Relaxed crystal structures

Zr2ZnIn3 (I41md), relaxed in r2SCAN:
{"group": "I4_1md", "cell": {"a": 4.315, "c": 26.856}, "sites": [["Zn", "4a", 0, 0, 0], ["Zr", "4a", 0, 0, 0.1736], ["Zr", "4a", 0, 0, 0.3284], ["In", "4a", 0, 0, 0.5014], ["In", "4a", 0, 0, 0.6658], ["In", "4a", 0, 0, 0.8364]]}
